Relaxed structures from a DFT study of the etch step CF3I(g) → CF3 (on 1 Hf and 1 O) + I (on 2 Hf) (CF3I breaking its C-I bond) on bare monoclinic HfO2(-111)

They can include metastable forms and reference structures, such as a clean host or a free molecule. Learned potentials proposed many of the starting structures, and made any amorphous part.

A slab (CF3Hf36IO72), relaxed in r2SCAN+rVV10 with the first 36 atoms held:
113
Lattice="11.8704 0 0 -4.9449 11.0328 0 0 0 25" pbc="T T F"
O 7.925 3.174 6
O 2.319 6.852 6
O -3.286 10.529 6
O 10.59 0.415 6.448
O 4.985 4.093 6.448
O -0.62 7.771 6.448
O 4.385 0.5 6.553
O -1.22 4.177 6.553
O 5.045 7.855 6.553
O 8.164 0.628 6.949
Hf 9.442 2.306 6.904
O 2.559 4.306 6.949
Hf 3.837 5.984 6.904
O -3.046 7.983 6.949
Hf -1.768 9.662 6.904
O 1.771 1.988 7.136
O 8.036 5.665 7.136
O 2.431 9.343 7.136
Hf 3.791 2.556 7.16
Hf -1.815 6.234 7.16
Hf 4.451 9.911 7.16
Hf 6.25 0.095 7.445
Hf 0.579 0.316 7.425
Hf 0.645 3.773 7.445
Hf 6.844 3.994 7.425
Hf 6.91 7.45 7.445
Hf 1.239 7.671 7.425
O 5.826 2.099 7.943
O 0.221 5.776 7.943
O 6.486 9.454 7.943
O -0.571 2.208 8.154
O 5.695 5.886 8.154
O 0.089 9.564 8.154
O 8.513 3.061 8.492
O 2.908 6.738 8.492
O -2.697 10.416 8.492
O 3.737 2.897 9.131
O -1.87 6.572 9.128
O 4.397 10.244 9.131
O 6.638 0.179 9.497
O 1.032 3.858 9.497
O 7.295 7.537 9.496
O 0.227 0.264 9.733
O 6.491 3.94 9.733
O 0.886 7.618 9.733
Hf 5.486 2.023 10.03
Hf -0.119 5.703 10.038
Hf 6.146 9.377 10.032
O 4.214 0.431 10.189
O -1.389 4.106 10.202
O 4.872 7.785 10.203
Hf -0.286 2.239 10.273
Hf 5.98 5.917 10.271
Hf 0.373 9.594 10.274
Hf 8.54 3.537 10.498
Hf 2.931 7.208 10.504
Hf -2.67 10.899 10.498
O 9.641 1.667 10.57
O 4.042 5.346 10.58
O -1.567 9.031 10.581
Hf 8.372 0.075 10.741
Hf 2.763 3.759 10.746
Hf -2.837 7.433 10.741
O 1.764 1.844 11.045
O 8.029 5.514 11.041
O 2.424 9.186 11.048
O 7.22 1.916 11.277
O 1.617 5.595 11.28
O -3.988 9.277 11.277
O 4.514 2.879 11.642
O -1.104 6.565 11.634
O 5.181 10.243 11.646
O -0.267 2.692 12.285
O 6.018 6.408 12.276
O 0.407 10.096 12.278
O 8.827 3.562 12.614
O 3.224 7.232 12.637
O -2.387 10.935 12.618
O 8.035 0 12.83
O 2.429 3.689 12.843
O -3.176 7.362 12.836
Hf 7.613 2 13.328
Hf 7.678 5.459 13.344
Hf 2.069 9.136 13.34
Hf -3.598 9.37 13.327
Hf 1.41 1.79 13.355
Hf 2.001 5.685 13.356
Hf 4.476 3.215 13.608
O 6.492 3.787 13.631
Hf -1.154 6.902 13.614
O 0.858 7.476 13.561
Hf 5.125 10.58 13.616
O 0.222 0.119 13.659
O 5.705 1.47 13.849
O 0.058 5.148 13.759
O 6.36 8.835 13.832
Hf -1.197 3.474 13.86
Hf 5.093 7.159 13.859
Hf -0.529 10.826 13.87
O 9.47 1.597 14.23
O 3.935 5.255 14.212
O -1.743 8.974 14.223
O 3.272 1.685 14.333
O -2.349 5.352 14.325
O 3.93 9.041 14.324
O 0.331 2.628 14.779
O 6.602 6.285 14.774
O 0.982 9.937 14.774
F -0.566 6.998 16.175
I 2.03 5.688 16.503
F -0.762 4.981 16.948
C -0.041 6.085 17.028
F -0.135 6.582 18.248

A slab (CF3Hf36IO72), relaxed in r2SCAN+rVV10 with the first 36 atoms held:
113
Lattice="11.8704 0 0 -4.9449 11.0328 0 0 0 25" pbc="T T F"
O 7.925 3.174 6
O 2.319 6.852 6
O -3.286 10.529 6
O 10.59 0.415 6.448
O 4.985 4.093 6.448
O -0.62 7.771 6.448
O 4.385 0.5 6.553
O -1.22 4.177 6.553
O 5.045 7.855 6.553
O 8.164 0.628 6.949
Hf 9.442 2.306 6.904
O 2.559 4.306 6.949
Hf 3.837 5.984 6.904
O -3.046 7.983 6.949
Hf -1.768 9.662 6.904
O 1.771 1.988 7.136
O 8.036 5.665 7.136
O 2.431 9.343 7.136
Hf 3.791 2.556 7.16
Hf -1.815 6.234 7.16
Hf 4.451 9.911 7.16
Hf 6.25 0.095 7.445
Hf 0.579 0.316 7.425
Hf 0.645 3.773 7.445
Hf 6.844 3.994 7.425
Hf 6.91 7.45 7.445
Hf 1.239 7.671 7.425
O 5.826 2.099 7.943
O 0.221 5.776 7.943
O 6.486 9.454 7.943
O -0.571 2.208 8.154
O 5.695 5.886 8.154
O 0.089 9.564 8.154
O 8.513 3.061 8.492
O 2.908 6.738 8.492
O -2.697 10.416 8.492
O 3.737 2.898 9.13
O -1.869 6.573 9.129
O 4.397 10.245 9.131
O 6.639 0.179 9.497
O 1.032 3.859 9.498
O 7.295 7.537 9.496
O 0.227 0.263 9.733
O 6.491 3.941 9.733
O 0.886 7.618 9.734
Hf 5.485 2.023 10.03
Hf -0.119 5.703 10.038
Hf 6.146 9.377 10.032
O 4.213 0.431 10.184
O -1.389 4.106 10.199
O 4.873 7.785 10.203
Hf -0.286 2.239 10.273
Hf 5.98 5.917 10.272
Hf 0.373 9.594 10.274
Hf 8.539 3.538 10.498
Hf 2.932 7.208 10.504
Hf -2.67 10.899 10.498
O 9.641 1.668 10.571
O 4.042 5.347 10.581
O -1.565 9.03 10.584
Hf 8.373 0.077 10.739
Hf 2.764 3.759 10.746
Hf -2.837 7.433 10.742
O 1.764 1.843 11.043
O 8.028 5.516 11.043
O 2.425 9.186 11.047
O 7.22 1.918 11.277
O 1.617 5.597 11.28
O -3.988 9.276 11.277
O 4.513 2.878 11.642
O -1.108 6.558 11.636
O 5.181 10.244 11.644
O -0.266 2.697 12.284
O 6.016 6.408 12.279
O 0.411 10.107 12.274
O 8.829 3.564 12.614
O 3.226 7.234 12.64
O -2.385 10.935 12.617
O 8.036 0.003 12.827
O 2.427 3.689 12.839
O -3.176 7.362 12.838
Hf 7.614 2.003 13.328
Hf 7.678 5.46 13.347
Hf 2.073 9.139 13.333
Hf -3.596 9.371 13.327
Hf 1.41 1.791 13.353
Hf 2 5.687 13.355
O 0.849 7.485 13.539
Hf 4.475 3.215 13.609
O 6.492 3.789 13.628
Hf -1.152 6.902 13.615
Hf 5.125 10.584 13.613
O 0.223 0.119 13.655
O 0.069 5.151 13.769
O 6.36 8.835 13.832
O 5.708 1.471 13.855
Hf -1.194 3.477 13.861
Hf 5.093 7.163 13.863
Hf -0.527 10.828 13.867
O 9.472 1.6 14.228
O 3.927 5.243 14.217
O -1.741 8.976 14.223
O 3.272 1.683 14.329
O -2.345 5.35 14.327
O 3.932 9.048 14.321
O 0.333 2.626 14.777
O 6.6 6.284 14.776
O 0.984 9.934 14.77
F -0.616 6.879 16.218
I 2.199 6.117 16.486
C 0.352 7.068 17.148
F 0.513 8.358 17.326
F -0.07 6.511 18.273

A slab (CF3Hf36IO72), relaxed in r2SCAN+rVV10 with the first 36 atoms held:
113
Lattice="11.8704 0 0 -4.9449 11.0328 0 0 0 25" pbc="T T F"
O 7.925 3.174 6
O 2.319 6.852 6
O -3.286 10.529 6
O 10.59 0.415 6.448
O 4.985 4.093 6.448
O -0.62 7.771 6.448
O 4.385 0.5 6.553
O -1.22 4.177 6.553
O 5.045 7.855 6.553
O 8.164 0.628 6.949
Hf 9.442 2.306 6.904
O 2.559 4.306 6.949
Hf 3.837 5.984 6.904
O -3.046 7.983 6.949
Hf -1.768 9.662 6.904
O 1.771 1.988 7.136
O 8.036 5.665 7.136
O 2.431 9.343 7.136
Hf 3.791 2.556 7.16
Hf -1.815 6.234 7.16
Hf 4.451 9.911 7.16
Hf 6.25 0.095 7.445
Hf 0.579 0.316 7.425
Hf 0.645 3.773 7.445
Hf 6.844 3.994 7.425
Hf 6.91 7.45 7.445
Hf 1.239 7.671 7.425
O 5.826 2.099 7.943
O 0.221 5.776 7.943
O 6.486 9.454 7.943
O -0.571 2.208 8.154
O 5.695 5.886 8.154
O 0.089 9.564 8.154
O 8.513 3.061 8.492
O 2.908 6.738 8.492
O -2.697 10.416 8.492
O 3.736 2.888 9.13
O -1.869 6.569 9.13
O 4.398 10.247 9.13
O 6.636 0.182 9.498
O 1.031 3.858 9.496
O 7.297 7.537 9.497
O 0.226 0.262 9.734
O 6.49 3.939 9.732
O 0.885 7.619 9.734
Hf 5.486 2.023 10.032
Hf -0.119 5.702 10.031
Hf 6.147 9.378 10.032
O 4.216 0.429 10.206
O -1.391 4.107 10.196
O 4.876 7.785 10.197
Hf -0.287 2.239 10.273
Hf 5.978 5.916 10.274
Hf 0.372 9.596 10.285
Hf 8.539 3.538 10.5
Hf 2.933 7.217 10.497
Hf -2.67 10.891 10.503
O 9.643 1.669 10.576
O 4.037 5.348 10.573
O -1.57 9.024 10.575
Hf 8.371 0.077 10.74
Hf 2.766 3.757 10.739
Hf -2.84 7.431 10.741
O 1.762 1.835 11.043
O 8.026 5.513 11.04
O 2.423 9.194 11.039
O 7.22 1.918 11.279
O 1.615 5.6 11.274
O -3.988 9.275 11.28
O 4.518 2.89 11.641
O -1.09 6.562 11.641
O 5.174 10.235 11.642
O -0.263 2.723 12.279
O 6.002 6.391 12.283
O 0.392 10.056 12.299
O 8.822 3.567 12.621
O 3.219 7.247 12.618
O -2.377 10.923 12.633
O 8.033 0.001 12.828
O 2.424 3.686 12.822
O -3.186 7.351 12.826
Hf 1.406 1.784 13.337
Hf 7.608 2.002 13.331
Hf 7.675 5.459 13.349
Hf 2.002 5.683 13.328
Hf 2.076 9.131 13.337
Hf -3.597 9.356 13.33
O 0.214 0.112 13.613
Hf 4.46 3.229 13.609
O 6.483 3.787 13.64
Hf -1.143 6.897 13.611
O 0.879 7.464 13.643
Hf 5.125 10.576 13.611
O 5.691 1.47 13.839
O 0.091 5.147 13.832
O 6.361 8.828 13.837
Hf -1.189 3.472 13.871
Hf 5.079 7.15 13.871
Hf -0.529 10.831 13.907
O 9.47 1.598 14.227
O 3.866 5.279 14.225
O -1.731 8.929 14.209
O 3.258 1.708 14.31
O -2.338 5.359 14.327
O 3.935 9.035 14.323
O 0.326 2.598 14.772
O 6.593 6.278 14.775
O 1.029 9.952 14.782
F 1.304 0.216 16.529
I -0.825 10.89 17.092
F 2.183 2.035 17.304
C 2.151 0.722 17.429
F 1.71 0.411 18.643
